Relaxed crystal structures

Zr3Si (I-4), relaxed in r2SCAN:
{"group": "I-4", "cell": {"a": 11.048, "c": 5.429}, "sites": [["Zr", "8g", 0.0806, 0.1094, 0.2392], ["Zr", "8g", 0.3632, 0.029, 0.9797], ["Zr", "8g", 0.181, 0.2167, 0.7513], ["Si", "8g", 0.2938, 0.041, 0.4699]]}

Sc3Si (Pnma), relaxed in r2SCAN:
{"group": "Pnma", "cell": {"a": 7.218, "b": 8.44, "c": 5.744}, "sites": [["Sc", "8d", 0.1759, 0.0536, 0.3469], ["Sc", "4c", 0.0319, 0.25, 0.883], ["Si", "4c", 0.8803, 0.25, 0.4339]]}

Pd3Si (Pnma), relaxed in revTPSS:
{"group": "Pnma", "cell": {"a": 5.707, "b": 7.565, "c": 5.25}, "sites": [["Pd", "8d", 0.1833, 0.0479, 0.32], ["Pd", "4c", 0.0049, 0.25, 0.9081], ["Si", "4c", 0.9019, 0.25, 0.4692]]}

Zr3Si (I-4), relaxed in revTPSS:
{"group": "I-4", "cell": {"a": 10.967, "c": 5.387}, "sites": [["Zr", "8g", 0.0803, 0.1092, 0.2404], ["Zr", "8g", 0.3633, 0.0278, 0.9802], ["Zr", "8g", 0.1821, 0.2171, 0.7524], ["Si", "8g", 0.2931, 0.0399, 0.4705]]}

Pd3Si (I-4), relaxed in r2SCAN:
{"group": "I-4", "cell": {"a": 9.803, "c": 4.764}, "sites": [["Pd", "8g", 0.0799, 0.1104, 0.2472], ["Pd", "8g", 0.3647, 0.0284, 0.9783], ["Pd", "8g", 0.1752, 0.2216, 0.7479], ["Si", "8g", 0.2855, 0.0411, 0.4834]]}

Pd3Si (P42/n), relaxed in r2SCAN:
{"group": "P4_2/n", "origin": 2, "cell": {"a": 9.758, "c": 4.819}, "sites": [["Pd", "8g", 0.0271, 0.5755, 0.2401], ["Pd", "8g", 0.1134, 0.2181, 0.0276], ["Pd", "8g", 0.1423, 0.6684, 0.7302], ["Si", "8g", 0.0388, 0.206, 0.5209]]}
